Relaxed structures from a DFT study of Nb on Al's site in a stack of amorphous Al2O3 between Mo(110) electrodes with 6.2 more O per nm²

They can include metastable forms and reference structures, such as a clean host or a free molecule. Learned potentials proposed many of the starting structures, and made any amorphous part.

A periodic cell (Al65Mo80NbO113), relaxed in r2SCAN:
259
Lattice="10.3305 0 0 -0.961 10.8722 0 -0.2995 -0.2662 28.168" pbc="T T T"
Mo 1.651 2.409 0.002
Mo 9.417 2.93 0.015
Mo 6.545 3.787 0.02
Mo 8.832 5.788 0.024
Mo 3.461 9.875 0.049
Mo 6.924 1.074 0.108
Mo 4.294 1.637 0.094
Mo 1.109 5.237 0.099
Mo 0.866 10.56 0.096
Mo 3.605 7.21 0.179
Mo -0.419 9.517 2.121
Mo 7.302 10.123 2.123
Mo 2.977 0.665 2.207
Mo 0.327 1.342 2.241
Mo 7.983 1.972 2.213
Mo 5.352 2.677 2.239
Mo 2.719 3.385 2.155
Mo 0.048 4.025 2.237
Mo 7.734 4.742 2.183
Mo 5.104 5.4 2.238
Mo 2.472 6.094 2.213
Mo -0.18 6.833 2.217
Mo 7.491 7.477 2.168
Mo 4.882 8.12 2.192
Mo 4.657 10.78 2.244
Mo 2.191 8.826 2.278
Mo 9.439 0.313 4.417
Mo 9.206 3.048 4.44
Mo 3.933 4.39 4.435
Mo 1.283 5.086 4.435
Mo 8.955 5.749 4.438
Mo 6.324 6.444 4.418
Mo 1.029 7.809 4.4
Mo 8.701 8.493 4.42
Mo 0.776 10.504 4.447
Mo 6.833 0.988 4.458
Mo 4.165 1.66 4.461
Mo 1.521 2.346 4.451
Mo 6.568 3.693 4.452
Mo 3.686 7.121 4.458
Mo 6.081 9.169 4.464
Mo 3.452 9.823 4.46
Mo 7.737 4.706 6.633
Mo 5.109 5.37 6.644
Mo 2.491 6.048 6.624
Mo -0.189 6.768 6.625
Mo 7.482 7.465 6.629
Mo -0.404 9.488 6.638
Mo 2.975 0.635 6.708
Mo 0.31 1.322 6.673
Mo 8.005 1.976 6.702
Mo 5.39 2.651 6.673
Mo 2.71 3.344 6.651
Mo 0.075 4.019 6.684
Mo 4.89 8.07 6.734
Mo 2.255 8.798 6.666
Mo 7.275 10.16 6.74
Mo 4.669 10.804 6.785
Mo 8.973 5.809 8.696
Mo 4.12 1.617 8.843
Mo 3.981 4.288 8.813
Mo 1.346 5.052 8.849
Mo 1.171 7.721 8.755
Mo 9.41 0.343 8.874
Mo 1.515 2.21 8.875
Mo 9.224 3.127 8.865
Mo 6.642 3.61 8.855
Mo 6.351 6.267 8.866
Mo 8.79 8.391 8.902
Mo 3.52 9.695 8.919
Mo 0.781 10.392 8.898
Mo 3.672 7.14 8.982
Mo 6.162 8.995 8.994
Mo 6.797 0.995 9.104
O -0.281 4.833 10.107
O 4.966 0.357 10.24
O 2.568 1.043 10.21
O 2.315 3.782 10.201
O 4.586 5.754 10.217
O 7.202 7.72 10.209
O -0.004 8.805 10.174
O -0.056 2.067 10.296
O 6.937 10.489 10.317
O 4.531 8.522 10.474
O 6.523 4.318 10.914
Nb 0.155 6.769 11.033
Al 3.672 0.384 11.594
O 7.149 1.589 11.657
Al 2.702 3.279 11.811
Al 5.242 5.209 11.813
Al 7.5 7.334 11.908
Al 8.075 0.162 12.028
O 3.959 2.082 12.143
Al -0.1 2.198 12.067
Al 7.292 3.23 12.056
O 8.765 6.173 12.083
O 9.829 0.492 12.335
O 5.832 6.829 12.356
Al 4.559 8.198 12.376
O 8.069 8.938 12.432
O 1.256 10.452 12.354
O 8.996 3.414 12.513
O 0.399 8.159 12.482
O 3.617 4.655 12.571
O 0.832 5.514 12.59
Al -0.452 9.802 12.563
O 3.666 9.961 12.634
O 3.007 7.364 12.681
O 1.389 2.763 12.887
Al 1.995 8.882 12.932
O 6.022 3.892 13.297
Al 9.543 4.957 13.316
Al 2.411 5.819 13.324
Al 4.674 2.67 13.646
O 6.553 10.572 13.687
Al 4.746 10.474 14.123
O 5.011 8.608 14.157
Al 7.777 9.382 14.155
O 5.583 1.383 14.315
O 8.135 5.404 14.402
O -0.823 9.722 14.395
O 1.771 8.718 14.64
Al 1.715 3.26 14.737
O 0.052 4.127 14.776
O 3.367 2.544 14.853
Al 6.745 4.373 14.908
O 2.22 5.146 14.964
O 7.392 7.966 15.069
O 7.968 3.094 15.419
O -0.195 7.001 15.438
Al 0.177 8.768 15.532
Al 8.402 6.621 15.603
Al 5.6 7.728 15.634
O 3.699 10.526 15.628
O 5.873 5.874 15.656
Al 4.679 1.537 15.979
Al 2.852 9.076 15.973
O 5.546 3.409 16.097
Al 0.795 5.622 16.087
O 0.95 2.36 16.203
Al 9.591 3.212 16.225
O 3.907 7.738 16.376
Al 7.107 2.665 16.913
O 1.376 9.323 16.889
O 6.328 9.147 17.012
O 9.207 9.145 17.041
O 6.162 1.169 17.097
O -0.453 4.752 17.134
Al 5.568 4.976 17.234
O 8.083 6.678 17.325
O 1.713 6.419 17.43
O 3.462 1.419 17.469
O 8.765 2.157 17.575
Al 1.722 1.746 17.654
Al 7.765 8.373 17.697
O 7.115 4.258 17.807
Al 3.564 6.708 17.779
O 3.852 4.832 17.908
Al 5.677 10.531 17.895
O 5.42 6.645 18.125
Al 0.19 9.603 18.074
Al 8.668 5.264 18.483
O 1.142 0.372 18.636
O 4.158 9.939 18.567
Al 4.14 0.519 18.843
O 1.661 3.011 18.922
Al 1.121 6.842 19.064
Al 2.957 4.179 19.245
O 7.557 0.337 19.29
Al 8.475 1.958 19.31
O 2.948 7.598 19.27
O -0.532 6.382 19.475
O 7.562 8.216 19.497
O 0.317 8.57 19.472
Al 6.262 6.872 19.638
O 9.248 3.805 19.696
O 7.455 5.668 19.915
O 2.161 10.373 19.905
O 5.102 1.361 19.973
O 2.036 5.499 20.03
Al 3.37 9.116 20.148
Al 0.428 3.075 20.189
O 9.96 1.45 20.333
O 7.154 2.741 20.281
Al 9.164 7.87 20.381
Al 1.489 -0.11 20.476
O 3.789 3.518 20.65
Al 6.476 0.401 20.785
O 4.912 6.636 20.756
Al 7.733 4.3 20.933
Al 5.445 2.806 21.036
Al 3.143 6.558 20.974
O 4.756 9.644 21.137
O -0.853 9.836 21.293
O 2.599 8.108 21.679
Al 9.486 0.492 21.841
O 1.982 0.835 21.836
O 1.092 3.55 21.794
O 6.1 4.381 21.86
O 6.911 10.569 21.926
O 6.024 1.525 22.205
Al 2.881 3.793 22.209
O 9.07 7.534 22.175
O 8.863 4.709 22.279
O 3.43 5.485 22.416
Al 5.308 5.906 22.421
Al 5.868 9.187 22.445
O 8.901 2.113 22.46
O 6.267 7.48 22.665
Al -0.371 3.463 22.826
Al -0.994 9.155 23.122
Al 3.003 0.885 23.213
Al 7.361 1.924 23.229
O 3.667 2.581 23.223
Al 8.918 6.139 23.278
Al 2.206 8.539 23.34
O -0.147 0.126 23.491
O 2.838 10.172 23.655
O 0.507 8.567 23.868
O 5.345 9.21 24.154
O 7.088 3.295 24.303
O 0.031 5.78 24.271
O 5.147 5.878 24.311
O 7.926 8.978 24.322
O 0.14 3.019 24.407
O 7.605 6.131 24.433
Al 6.604 7.685 24.545
O 7.373 0.832 24.608
O 2.51 7.295 24.593
Al 0.478 1.258 24.742
O 2.206 1.303 24.759
O 2.564 4.312 24.864
Al 4.14 10.268 24.936
Al 3.49 5.853 25.028
Al 6.456 4.794 25.052
Al 3.538 2.662 25.159
Al 0.692 7.256 25.199
Al 7.54 10.5 25.231
O 4.842 1.133 25.278
Al 0.823 4.446 25.349
Al 6.299 2.138 25.491
O 5.121 3.564 25.743
O 9.907 0.43 25.995
O 1.188 5.957 26.444
O 6.591 7.716 26.439
O -0.354 8.077 26.458
O 4.147 9.45 26.486
O 4.068 5.881 26.741
O 0.371 3.46 26.847
O 7.046 4.965 26.799
O 7.317 2.284 26.937
O 6.78 10.38 26.898
O 2.988 2.611 26.951
Mo 8.396 7.894 27.878
Mo 5.89 6.333 27.953
Mo 5.693 8.903 27.967
Mo 9.396 0.234 28.071
Mo 3.851 4.216 28.118
Mo 0.707 7.496 28.157
